Relaxed structures from a DFT study of Y on Al's site next to a vacancy of Al in AlN (P63mc)

They can include metastable forms and reference structures, such as a clean host or a free molecule. Learned potentials proposed many of the starting structures, and made any amorphous part.

A periodic cell (Al148N150Y, charge -1, net moment 2 μB), relaxed in r2SCAN:
299
Lattice="15.5355 0 0 -7.7677 13.4541 0 0 0 14.9367" pbc="T T T"
Al 3.109 1.792 -0.001
Al 6.216 1.786 0.001
Al 12.447 1.76 0
Al 4.667 4.489 0.001
Al 7.792 4.456 0.022
Al 0.038 7.175 0
Al 3.105 7.177 0.004
Al 6.178 7.204 0.037
Al -4.624 9.859 0.022
Al 1.555 9.87 0.002
Al 4.648 9.873 0.008
Al 7.725 9.883 0.037
Al -6.215 12.548 0.001
Al -3.1 12.559 0.001
Al 0 12.556 0
Al 3.104 12.554 0.002
Al 6.211 12.557 0.004
N 10.863 4.186 1.797
N -2.855 7.335 1.797
N 9.29 1.734 1.897
N 12.45 1.741 1.898
N 0.001 1.794 1.901
N 3.106 1.794 1.9
N 6.207 1.79 1.904
N -1.561 4.488 1.888
N 1.554 4.483 1.901
N 4.652 4.482 1.906
N 7.768 4.484 1.917
N 0.056 7.183 1.898
N 3.085 7.18 1.903
N 6.089 7.193 1.916
N 8.925 7.404 1.928
N -4.66 9.866 1.917
N -1.518 9.923 1.897
N 1.555 9.874 1.901
N 4.64 9.878 1.907
N 7.69 9.965 1.916
N -6.217 12.565 1.906
N -3.108 12.564 1.904
N -0.002 12.557 1.9
N 3.101 12.551 1.901
N 6.198 12.573 1.903
Y 10.756 6.347 2.072
Al 1.554 0.903 2.491
Al 4.654 0.9 2.493
Al 7.751 0.879 2.497
Al 10.872 0.889 2.484
Al 13.988 0.892 2.498
Al 9.302 3.514 2.489
Al 12.436 3.533 2.475
Al -0.006 3.591 2.482
Al 3.102 3.583 2.491
Al 6.206 3.584 2.494
Al -1.502 6.298 2.475
Al 1.56 6.275 2.498
Al 4.604 6.273 2.507
Al 7.627 6.301 2.492
Al -3.054 9.022 2.489
Al 0.005 8.975 2.484
Al 3.098 8.971 2.493
Al 6.193 8.981 2.503
Al 9.231 9.079 2.492
Al -4.662 11.668 2.494
Al -1.547 11.682 2.497
Al 1.549 11.662 2.49
Al 4.654 11.666 2.493
Al 7.744 11.711 2.507
N 1.551 0.902 4.392
N 4.655 0.9 4.393
N 7.759 0.895 4.398
N 10.87 0.898 4.389
N 13.98 0.901 4.399
N -0.005 3.59 4.386
N 3.101 3.586 4.392
N 6.203 3.584 4.394
N 9.31 3.578 4.389
N 12.425 3.585 4.381
N -1.553 6.282 4.381
N 1.549 6.277 4.399
N 4.637 6.275 4.406
N 7.726 6.272 4.403
N 10.855 6.289 4.434
N -3.105 8.983 4.389
N -0.004 8.972 4.389
N 3.1 8.97 4.395
N 6.203 8.975 4.404
N 9.305 9.008 4.403
N -4.664 11.67 4.394
N -1.557 11.668 4.398
N 1.548 11.663 4.392
N 4.656 11.665 4.395
N 7.758 11.681 4.406
Al -0.003 1.799 4.98
Al 3.103 1.796 4.983
Al 6.208 1.794 4.984
Al 9.317 1.793 4.983
Al 12.422 1.799 4.978
Al -1.564 4.49 4.968
Al 1.547 4.484 4.98
Al 4.653 4.483 4.985
Al 7.762 4.484 4.979
Al 10.867 4.502 4.961
Al -3.127 7.173 4.961
Al -0.008 7.177 4.978
Al 3.094 7.178 4.991
Al 6.193 7.179 4.992
Al 9.303 7.186 4.952
Al -4.664 9.871 4.979
Al -1.556 9.87 4.983
Al 1.547 9.869 4.979
Al 4.651 9.871 4.983
Al 7.753 9.882 4.992
Al -6.217 12.564 4.985
Al -3.111 12.561 4.984
Al -0.003 12.558 4.986
Al 3.102 12.56 4.979
Al 6.205 12.566 4.991
N -0.001 1.795 6.879
N 3.105 1.795 6.882
N 6.21 1.794 6.882
N 9.317 1.792 6.882
N 12.425 1.795 6.879
N -1.558 4.486 6.874
N 1.551 4.484 6.879
N 4.656 4.484 6.884
N 7.764 4.484 6.883
N 10.87 4.478 6.874
N -3.104 7.182 6.874
N -0.003 7.177 6.879
N 3.101 7.178 6.887
N 6.203 7.179 6.89
N 9.304 7.185 6.871
N -4.663 9.869 6.883
N -1.555 9.87 6.882
N 1.55 9.869 6.879
N 4.653 9.87 6.882
N 7.759 9.874 6.89
N -6.216 12.561 6.884
N -3.11 12.56 6.882
N -0.002 12.558 6.884
N 3.103 12.558 6.879
N 6.208 12.56 6.887
Al 10.867 6.283 7.439
Al 1.551 0.899 7.472
Al 4.658 0.898 7.473
Al 7.764 0.898 7.469
Al 10.872 0.898 7.466
Al 13.979 0.901 7.468
Al -0.005 3.59 7.465
Al 3.104 3.588 7.472
Al 6.212 3.589 7.47
Al 9.323 3.59 7.468
Al 12.42 3.592 7.465
Al -1.562 6.282 7.465
Al 1.548 6.278 7.468
Al 4.655 6.278 7.473
Al 7.766 6.284 7.468
Al -3.109 8.966 7.468
Al -0.003 8.97 7.466
Al 3.102 8.972 7.472
Al 6.207 8.973 7.471
Al 9.316 8.967 7.468
Al -4.663 11.66 7.47
Al -1.557 11.662 7.469
Al 1.551 11.661 7.47
Al 4.655 11.662 7.472
Al 7.764 11.665 7.473
N 1.554 0.896 9.371
N 4.659 0.897 9.371
N 7.765 0.897 9.367
N 10.874 0.893 9.362
N 13.984 0.896 9.365
N 0.002 3.586 9.362
N 3.108 3.587 9.371
N 6.212 3.587 9.367
N 9.323 3.588 9.369
N 12.426 3.588 9.367
N -1.555 6.28 9.367
N 1.555 6.276 9.365
N 4.66 6.277 9.37
N 7.772 6.282 9.372
N 10.875 6.278 9.352
N -3.107 8.966 9.369
N 0.002 8.971 9.362
N 3.106 8.971 9.369
N 6.21 8.971 9.367
N 9.32 8.963 9.372
N -4.662 11.661 9.367
N -1.555 11.662 9.367
N 1.553 11.66 9.368
N 4.658 11.66 9.369
N 7.768 11.661 9.37
Al 12.427 1.792 9.949
Al -1.552 4.483 9.948
Al 0.001 7.177 9.949
Al 0 1.794 9.957
Al 3.107 1.794 9.962
Al 6.214 1.795 9.959
Al 9.322 1.793 9.952
Al 1.553 4.484 9.957
Al 4.662 4.485 9.962
Al 7.768 4.486 9.952
Al 10.875 4.496 9.97
Al -3.117 7.169 9.97
Al 3.107 7.175 9.957
Al 6.216 7.177 9.955
Al 9.335 7.167 9.976
Al -4.662 9.864 9.952
Al -1.553 9.865 9.952
Al 1.553 9.866 9.958
Al 4.66 9.866 9.962
Al 7.767 9.863 9.955
Al -6.214 12.555 9.962
Al -3.109 12.556 9.959
Al -0.001 12.557 9.956
Al 3.106 12.557 9.958
Al 6.214 12.556 9.957
N 9.322 1.783 11.846
N 12.432 1.778 11.84
N -1.541 4.477 11.839
N 7.767 4.484 11.843
N 0.015 7.18 11.84
N 6.217 7.181 11.848
N -4.66 9.866 11.843
N -1.544 9.87 11.846
N 7.764 9.861 11.848
N 0.004 1.789 11.855
N 3.108 1.792 11.86
N 6.215 1.794 11.857
N 1.559 4.482 11.855
N 4.665 4.485 11.861
N 10.879 4.484 11.871
N -3.105 7.172 11.871
N 3.113 7.177 11.853
N 9.344 7.162 11.889
N 1.556 9.867 11.856
N 4.66 9.866 11.86
N -6.212 12.552 11.861
N -3.108 12.556 11.857
N 0.001 12.556 11.853
N 3.107 12.553 11.856
N 6.215 12.551 11.853
Al 4.663 0.895 12.448
Al 7.769 0.895 12.443
Al 10.877 0.895 12.443
Al 13.985 0.89 12.442
Al 0.006 3.584 12.446
Al 9.318 3.581 12.428
Al 12.443 3.575 12.427
Al -1.535 6.272 12.427
Al 1.561 6.278 12.442
Al 4.668 6.282 12.449
Al 7.781 6.285 12.441
Al -3.104 8.975 12.428
Al 0.003 8.967 12.443
Al 3.108 8.968 12.448
Al 9.322 8.954 12.441
Al -1.552 11.659 12.443
Al 1.553 11.66 12.446
Al 4.662 11.659 12.448
Al 7.768 11.651 12.449
Al 1.555 0.892 12.45
Al 3.112 3.588 12.45
Al 6.222 3.591 12.453
Al 6.216 8.968 12.452
Al -4.66 11.651 12.453
Al 10.887 6.271 12.59
N 1.559 0.891 14.349
N 4.661 0.896 14.347
N 7.763 0.888 14.34
N 10.878 0.886 14.344
N 13.998 0.879 14.338
N 12.49 3.512 14.306
N 0.018 3.577 14.344
N 3.115 3.585 14.349
N 9.307 3.551 14.312
N 7.562 6.176 14.3
N -1.458 6.262 14.306
N 1.577 6.273 14.338
N 4.644 6.28 14.344
N -3.082 8.999 14.312
N 0.01 8.971 14.344
N 3.104 8.971 14.348
N 9.307 9.198 14.3
N -1.548 11.668 14.34
N 1.553 11.66 14.346
N 4.657 11.661 14.348
N 7.757 11.673 14.344
N 6.214 3.576 14.354
N 11.074 6.163 14.444
N 6.197 8.979 14.354
N -4.651 11.665 14.354
Al 0.004 1.787 14.934
Al 9.319 1.775 14.935
Al 10.917 4.377 14.862
Al -1.547 4.48 14.914
Al 1.561 4.484 14.934
Al -2.993 7.192 14.862
Al -1.539 9.877 14.935

A periodic cell (Al148N150Y, charge -2, net moment 1 μB), relaxed in r2SCAN:
299
Lattice="15.5355 0 0 -7.7677 13.4541 0 0 0 14.9367" pbc="T T T"
Al -0.005 1.786 0.007
Al 3.108 1.794 0.005
Al 6.222 1.789 0.01
Al 9.333 1.811 0.011
Al -1.543 4.49 0.001
Al 1.556 4.483 0.003
Al 4.661 4.484 0.005
Al 7.77 4.483 0.005
Al 10.878 4.485 0.001
Al -3.104 7.174 0.001
Al 0 7.163 0.001
Al 3.111 7.183 0.007
Al 6.233 7.152 0.01
Al 9.325 7.171 -0.001
Al -4.655 9.865 -0.001
Al -1.552 9.863 0.001
Al -0.009 12.538 0.011
Al -6.185 12.552 0.01
Al -3.104 12.556 0.005
Y 3.326 12.43 0.396
N 4.638 9.712 1.809
N 6.337 12.653 1.809
N 0.003 1.829 1.902
N 3.104 1.797 1.903
N 6.21 1.796 1.911
N 9.294 1.842 1.911
N 12.411 1.812 1.903
N -1.554 4.495 1.901
N 1.55 4.486 1.901
N 4.656 4.485 1.903
N 7.758 4.495 1.904
N 10.872 4.494 1.906
N -3.109 7.176 1.902
N -0.01 7.17 1.901
N 3.078 7.155 1.902
N 6.228 7.156 1.903
N 9.323 7.176 1.9
N -4.661 9.864 1.9
N -1.563 9.863 1.906
N 1.529 9.872 1.903
N 7.769 9.865 1.882
N -6.191 12.554 1.903
N -3.121 12.56 1.904
N -0.056 12.556 1.911
Al 1.536 0.893 2.477
Al 4.654 0.898 2.491
Al 7.773 0.894 2.502
Al 13.969 0.87 2.466
Al -0.002 3.595 2.491
Al 3.102 3.591 2.488
Al 6.21 3.592 2.491
Al 9.306 3.615 2.5
Al 12.431 3.597 2.495
Al -1.559 6.281 2.493
Al 1.546 6.276 2.491
Al 4.655 6.296 2.477
Al 7.765 6.286 2.492
Al 10.872 6.285 2.492
Al -3.114 8.968 2.492
Al -0.007 8.962 2.495
Al 3.124 8.994 2.466
Al 6.171 9.003 2.455
Al 9.306 8.978 2.48
Al -4.669 11.659 2.492
Al -1.585 11.659 2.5
Al 7.717 11.68 2.455
N 2.922 12.664 2.529
Al 10.841 1.014 2.622
Al 1.435 11.631 2.622
N 1.549 0.902 4.385
N 4.653 0.899 4.394
N 7.761 0.901 4.409
N 13.975 0.924 4.387
N -0.003 3.6 4.394
N 3.102 3.59 4.39
N 6.208 3.593 4.394
N 9.303 3.62 4.402
N 12.433 3.617 4.397
N -1.562 6.283 4.393
N 1.541 6.274 4.394
N 4.654 6.279 4.385
N 7.765 6.286 4.393
N 10.87 6.287 4.393
N -3.117 8.969 4.393
N -0.024 8.95 4.397
N 3.08 8.961 4.387
N 6.21 8.967 4.375
N 9.315 8.973 4.384
N -4.669 11.659 4.393
N -1.591 11.66 4.402
N 7.767 11.665 4.375
N 10.863 1.044 4.494
N 1.421 11.596 4.494
N 4.653 11.664 4.637
Al 3.045 12.592 4.59
Al 4.644 9.836 4.949
Al 6.232 12.586 4.949
Al -0.005 1.801 4.966
Al 3.099 1.796 4.974
Al 6.206 1.798 4.983
Al 9.291 1.835 5.028
Al 12.444 1.829 5.015
Al -1.553 4.495 4.984
Al 1.55 4.486 4.98
Al 4.654 4.49 4.974
Al 7.755 4.501 4.986
Al 10.87 4.492 4.984
Al -3.113 7.179 4.981
Al -0.01 7.17 4.984
Al 3.098 7.176 4.966
Al 6.208 7.184 4.961
Al 9.315 7.183 4.975
Al 1.531 9.835 5.015
Al -4.671 9.867 4.975
Al -1.563 9.866 4.984
Al 7.752 9.875 4.954
Al -6.225 12.558 4.961
Al -3.128 12.559 4.986
Al -0.051 12.562 5.028
N 3.093 12.565 6.819
N 0.005 1.801 6.871
N 3.106 1.796 6.876
N 6.205 1.799 6.885
N 9.296 1.812 6.914
N 12.442 1.813 6.904
N -1.554 4.491 6.885
N 1.553 4.484 6.881
N 4.658 4.484 6.876
N 7.761 4.49 6.886
N 10.871 4.489 6.886
N -3.11 7.177 6.883
N -0.006 7.172 6.885
N 3.103 7.167 6.871
N 6.212 7.172 6.867
N 9.32 7.177 6.876
N 1.543 9.845 6.904
N 4.656 9.849 6.869
N -4.662 9.866 6.876
N -1.559 9.866 6.886
N 7.768 9.866 6.861
N -6.212 12.56 6.867
N -3.115 12.56 6.886
N -0.029 12.569 6.914
N 6.227 12.57 6.869
Al 10.872 0.877 7.421
Al 6.212 8.971 7.446
Al 1.57 11.672 7.421
Al 4.633 11.676 7.394
Al 7.765 11.661 7.446
Al 1.551 0.898 7.457
Al 4.656 0.899 7.471
Al 7.757 0.903 7.491
Al 13.986 0.901 7.461
Al -0.001 3.588 7.466
Al 3.106 3.588 7.467
Al 6.21 3.59 7.471
Al 9.317 3.596 7.485
Al 12.427 3.595 7.48
Al -1.556 6.28 7.474
Al 1.552 6.278 7.466
Al 4.659 6.28 7.457
Al 7.764 6.283 7.463
Al 10.872 6.281 7.47
Al -3.111 8.971 7.47
Al -0.007 8.966 7.48
Al 3.105 8.963 7.461
Al 9.317 8.972 7.457
Al -4.667 11.661 7.463
Al -1.563 11.66 7.485
N 10.877 0.892 9.349
N 6.224 8.96 9.343
N 1.558 11.66 9.349
N 4.665 11.657 9.328
N 7.78 11.655 9.343
N 1.558 0.898 9.357
N 4.662 0.897 9.372
N 7.764 0.899 9.384
N 13.99 0.903 9.355
N 0.002 3.589 9.365
N 3.109 3.586 9.367
N 6.214 3.586 9.372
N 9.323 3.591 9.38
N 12.429 3.594 9.374
N -1.554 6.278 9.372
N 1.553 6.275 9.365
N 4.662 6.273 9.357
N 7.772 6.275 9.362
N 10.876 6.279 9.369
N -3.107 8.967 9.369
N -0.006 8.965 9.374
N 3.106 8.959 9.355
N 9.327 8.966 9.357
N -4.656 11.658 9.362
N -1.556 11.656 9.38
Al 12.426 1.787 9.942
Al 6.216 7.172 9.945
Al 1.558 9.871 9.942
Al 4.666 9.863 9.918
Al 7.771 9.864 9.937
Al -6.211 12.557 9.945
Al 3.117 12.551 9.946
Al 6.219 12.554 9.918
Al 0.003 1.792 9.952
Al 3.108 1.792 9.959
Al 6.217 1.792 9.969
Al 9.332 1.786 9.957
Al -1.551 4.483 9.96
Al 1.555 4.484 9.957
Al 4.662 4.484 9.959
Al 7.769 4.483 9.962
Al 10.877 4.485 9.965
Al -3.107 7.175 9.961
Al 0.003 7.174 9.96
Al 3.11 7.173 9.952
Al 9.321 7.175 9.954
Al -4.66 9.866 9.954
Al -1.553 9.864 9.965
Al -3.105 12.557 9.962
Al 0.012 12.551 9.957
N 0.012 1.796 11.847
N 12.435 1.794 11.839
N 3.111 7.164 11.847
N 6.221 7.156 11.837
N 4.674 9.833 11.803
N 1.557 9.86 11.839
N 7.781 9.858 11.829
N -6.194 12.56 11.837
N 6.25 12.562 11.803
N 3.113 1.793 11.858
N 6.22 1.79 11.867
N 9.33 1.786 11.857
N -1.547 4.484 11.855
N 1.558 4.482 11.855
N 4.665 4.48 11.858
N 7.772 4.477 11.857
N 10.879 4.483 11.861
N -3.104 7.173 11.859
N 0.004 7.17 11.855
N 9.326 7.17 11.852
N -4.654 9.864 11.852
N -1.551 9.863 11.861
N 3.134 12.541 11.865
N -3.099 12.557 11.857
N 0.011 12.553 11.857
Al 1.557 0.892 12.447
Al 13.987 0.889 12.427
Al 0.005 3.583 12.448
Al 3.11 3.586 12.449
Al 12.435 3.581 12.445
Al -1.549 6.276 12.448
Al 1.56 6.277 12.448
Al 4.666 6.278 12.447
Al 7.772 6.272 12.446
Al 0.009 8.967 12.445
Al 3.117 8.969 12.427
Al 6.229 8.955 12.424
Al 9.326 8.966 12.443
Al 4.72 11.626 12.41
Al -4.653 11.66 12.446
Al 7.787 11.654 12.424
Al 4.666 0.894 12.454
Al 7.782 0.889 12.455
Al 10.891 0.886 12.472
Al 6.219 3.584 12.454
Al 9.327 3.578 12.451
Al 10.878 6.275 12.451
Al -3.103 8.968 12.451
Al -1.542 11.659 12.451
Al 1.57 11.651 12.472
N 4.945 11.496 14.227
N 1.561 0.896 14.347
N 13.987 0.902 14.314
N 10.893 1.003 14.343
N 0.006 3.588 14.344
N 3.11 3.586 14.348
N 9.318 3.603 14.347
N 12.445 3.618 14.343
N -1.552 6.278 14.345
N 1.556 6.273 14.344
N 4.665 6.272 14.347
N 7.783 6.26 14.341
N 10.881 6.278 14.348
N -0.018 8.94 14.343
N 6.285 8.896 14.302
N -3.104 8.964 14.348
N 3.105 8.962 14.314
N 9.345 8.956 14.338
N 1.471 11.591 14.343
N 7.867 11.635 14.302
N -4.638 11.656 14.341
N -1.569 11.655 14.347
N 4.664 0.898 14.353
N 7.775 0.892 14.358
N 6.215 3.584 14.353
Al 12.449 1.828 14.932
Al 1.534 9.831 14.932
Al 4.745 9.778 14.932
Al 7.784 9.857 14.92
Al 6.333 12.528 14.932

A periodic cell (Al148N150Y, charge -3), relaxed in r2SCAN:
299
Lattice="15.5355 0 0 -7.7677 13.4541 0 0 0 14.9367" pbc="T T T"
Al -0.009 1.795 0.002
Al 12.412 1.785 0.006
Al -1.558 4.477 0.002
Al 1.548 4.482 0.001
Al 4.65 4.488 0.001
Al 10.871 4.479 0.002
Al -3.127 7.141 -0.001
Al 3.104 7.165 0.001
Al 6.208 7.172 -0.001
Al -6.255 12.558 -0.001
Al 6.207 12.558 0.002
N -1.535 9.566 1.785
N -3.358 12.724 1.785
N -0.008 1.8 1.902
N 6.204 1.802 1.912
N 12.434 1.798 1.909
N 3.066 1.852 1.897
N 9.377 1.878 1.898
N -1.553 4.475 1.902
N 1.548 4.482 1.902
N 4.651 4.495 1.906
N 7.766 4.494 1.905
N 10.889 4.5 1.903
N -3.129 7.126 1.897
N 0.029 7.111 1.897
N 3.111 7.162 1.906
N 6.214 7.176 1.902
N 9.32 7.177 1.901
N -4.652 9.872 1.883
N 1.556 9.854 1.912
N 4.667 9.861 1.905
N 7.768 9.865 1.901
Y -1.388 11.756 1.937
N -6.269 12.563 1.897
N 3.207 12.565 1.898
N 6.234 12.562 1.903
Al 1.548 0.902 2.481
Al 10.862 0.89 2.488
Al 13.978 0.897 2.489
Al 4.615 0.952 2.482
Al 7.839 1.042 2.548
Al -0.001 3.587 2.49
Al 3.097 3.609 2.497
Al 6.207 3.594 2.488
Al 9.341 3.623 2.492
Al 12.426 3.585 2.489
Al -1.553 6.272 2.481
Al 1.567 6.26 2.497
Al 4.664 6.281 2.493
Al 7.766 6.281 2.488
Al 10.869 6.272 2.496
Al -3.104 8.926 2.471
Al 0.025 8.903 2.482
Al 3.109 8.961 2.488
Al 6.215 8.967 2.488
Al 9.33 8.975 2.479
Al -4.698 11.685 2.471
Al 1.714 11.65 2.548
Al 4.701 11.66 2.492
Al 7.759 11.659 2.496
N 0.336 12.752 2.522
N 1.552 0.901 4.388
N 4.653 0.919 4.387
N 10.88 0.9 4.402
N 13.987 0.898 4.394
N 0.001 3.589 4.393
N 3.104 3.598 4.4
N 6.203 3.621 4.393
N 9.339 3.627 4.398
N 12.432 3.593 4.394
N -1.551 6.276 4.388
N 1.56 6.271 4.4
N 4.667 6.282 4.394
N 7.771 6.289 4.391
N 10.878 6.288 4.398
N 3.13 8.943 4.393
N -3.106 8.961 4.375
N 0.015 8.953 4.387
N 6.224 8.968 4.391
N 9.328 8.974 4.384
N -1.574 11.649 4.395
N -4.668 11.666 4.375
N 4.703 11.657 4.398
N 7.777 11.659 4.398
N 7.77 1.054 4.466
N 1.69 11.585 4.466
Al 0.049 12.586 4.621
Al -1.542 9.897 4.942
Al -3.075 12.552 4.942
Al 0.001 1.795 4.977
Al 3.108 1.796 4.98
Al 6.2 1.826 5.001
Al 9.34 1.831 5.008
Al 12.429 1.795 4.977
Al -1.552 4.486 4.977
Al 1.552 4.484 4.987
Al 4.659 4.495 4.984
Al 7.77 4.49 4.978
Al 10.884 4.499 4.986
Al -3.1 7.185 4.975
Al 0.002 7.175 4.98
Al 3.115 7.169 4.984
Al 6.218 7.178 4.98
Al 9.325 7.183 4.976
Al 1.574 9.839 5.001
Al -4.644 9.876 4.961
Al 4.666 9.866 4.978
Al 7.776 9.867 4.976
Al -6.203 12.559 4.975
Al 3.148 12.555 5.008
Al 6.231 12.559 4.986
N 0.021 12.57 6.791
N 0.001 1.796 6.878
N 3.101 1.8 6.88
N 6.197 1.811 6.897
N 9.345 1.815 6.9
N 12.439 1.8 6.879
N -1.552 4.485 6.878
N 1.552 4.484 6.885
N 4.659 4.492 6.884
N 7.769 4.491 6.88
N 10.882 4.493 6.886
N -3.105 7.178 6.878
N 0.002 7.168 6.88
N 3.112 7.171 6.884
N 6.216 7.177 6.882
N 9.322 7.179 6.878
N 1.559 9.844 6.897
N -4.656 9.869 6.87
N -1.548 9.856 6.861
N 4.666 9.865 6.88
N 7.771 9.866 6.878
N -6.211 12.559 6.878
N -3.113 12.568 6.861
N 3.137 12.568 6.9
N 6.225 12.559 6.886
Al 7.773 0.874 7.414
Al -1.516 11.682 7.388
Al 1.536 11.677 7.414
Al 1.555 0.898 7.464
Al 4.66 0.892 7.466
Al 10.882 0.902 7.477
Al 13.983 0.898 7.471
Al -0.001 3.588 7.47
Al 3.109 3.589 7.47
Al 6.215 3.59 7.475
Al 9.323 3.594 7.478
Al 12.43 3.588 7.471
Al -1.552 6.28 7.464
Al 1.555 6.281 7.47
Al 4.662 6.28 7.476
Al 7.769 6.28 7.471
Al 10.878 6.285 7.467
Al -3.092 8.981 7.458
Al -0.005 8.972 7.466
Al 3.109 8.969 7.475
Al 6.215 8.971 7.471
Al 9.328 8.974 7.462
Al -4.644 11.668 7.458
Al 4.667 11.66 7.478
Al 7.774 11.661 7.467
N 7.768 0.891 9.337
N -1.551 11.662 9.325
N 1.548 11.664 9.337
N 1.548 0.899 9.36
N 4.653 0.893 9.364
N 10.88 0.9 9.365
N 13.98 0.898 9.368
N -0.003 3.587 9.368
N 3.106 3.59 9.366
N 6.214 3.595 9.367
N 9.318 3.594 9.37
N 12.428 3.587 9.368
N -1.555 6.273 9.36
N 1.554 6.277 9.366
N 4.66 6.279 9.373
N 7.766 6.279 9.37
N 10.871 6.278 9.364
N -3.106 8.97 9.362
N -0.007 8.966 9.364
N 3.112 8.966 9.367
N 6.213 8.968 9.37
N 9.318 8.968 9.36
N -4.66 11.662 9.362
N 4.664 11.655 9.37
N 7.765 11.658 9.364
Al 6.224 1.785 9.944
Al -3.107 7.175 9.947
Al -4.661 9.867 9.944
Al 1.55 9.88 9.944
Al -6.214 12.558 9.947
Al -0.004 1.792 9.96
Al 3.107 1.791 9.952
Al 9.311 1.783 9.953
Al 12.421 1.79 9.966
Al -1.558 4.483 9.96
Al 1.553 4.485 9.957
Al 4.663 4.482 9.964
Al 7.765 4.48 9.969
Al 10.87 4.481 9.961
Al -0.003 7.178 9.952
Al 3.105 7.18 9.964
Al 6.213 7.175 9.965
Al 9.32 7.175 9.958
Al -1.551 9.889 9.959
Al 4.655 9.867 9.969
Al 7.766 9.866 9.958
Al -3.087 12.549 9.959
Al -0.007 12.554 9.969
Al 3.092 12.554 9.953
Al 6.208 12.556 9.961
N 3.091 1.798 11.842
N 6.206 1.795 11.825
N 9.323 1.788 11.835
N -3.113 7.159 11.837
N -0.005 7.16 11.842
N -4.676 9.858 11.834
N 1.55 9.859 11.825
N -6.232 12.561 11.837
N 3.103 12.562 11.835
N -0.007 1.793 11.857
N 12.426 1.793 11.859
N -1.558 4.479 11.857
N 1.548 4.482 11.852
N 4.657 4.484 11.857
N 7.763 4.481 11.863
N 10.871 4.478 11.854
N 3.104 7.174 11.857
N 6.211 7.174 11.862
N 9.315 7.171 11.855
N -1.56 9.867 11.863
N 4.655 9.864 11.863
N 7.76 9.864 11.855
N -0.021 12.546 11.868
N -3.11 12.552 11.863
N 6.206 12.558 11.854
Al 1.549 0.895 12.444
Al 4.665 0.906 12.421
Al -0.004 3.586 12.447
Al 3.104 3.586 12.444
Al -1.558 6.277 12.444
Al 1.55 6.278 12.444
Al 10.869 6.268 12.444
Al -3.119 8.959 12.42
Al 0.01 8.969 12.421
Al 9.314 8.966 12.447
Al -4.676 11.656 12.42
Al 7.756 11.661 12.444
Al 7.762 0.88 12.518
Al 10.856 0.887 12.452
Al 13.971 0.894 12.452
Al 6.213 3.566 12.462
Al 9.313 3.564 12.46
Al 12.42 3.581 12.452
Al 4.655 6.276 12.453
Al 7.763 6.269 12.455
Al 3.087 8.98 12.462
Al 6.203 8.971 12.455
Al 1.536 11.664 12.518
Al 4.635 11.666 12.46
Al -1.545 11.665 12.585
N 1.539 0.901 14.345
N 4.629 0.937 14.303
N 10.88 0.9 14.348
N 7.756 1.084 14.311
N -0.004 3.586 14.346
N 3.093 3.598 14.34
N 9.339 3.615 14.347
N -1.558 6.265 14.345
N 1.555 6.262 14.34
N 4.656 6.276 14.349
N 10.861 6.262 14.339
N -3.174 8.887 14.298
N 0.018 8.923 14.303
N 9.304 8.96 14.344
N -4.766 11.644 14.298
N 1.71 11.558 14.311
N 4.693 11.663 14.347
N 7.746 11.657 14.339
N 13.98 0.901 14.351
N 6.182 3.618 14.356
N 12.43 3.585 14.351
N 7.761 6.276 14.352
N 3.116 8.928 14.356
N 6.208 8.965 14.352
N -1.782 11.529 14.436
Al -1.591 9.741 14.844
Al -3.235 12.588 14.844
Al 3.098 1.806 14.933
Al 6.232 1.778 14.925
Al 9.288 1.777 14.93
Al 7.764 4.464 14.93
Al 0.006 7.162 14.933
Al 9.316 7.167 14.933
Al -4.664 9.865 14.91
Al 1.548 9.89 14.925
Al 4.64 9.874 14.93
Al 7.758 9.867 14.933
Al 3.076 12.538 14.93
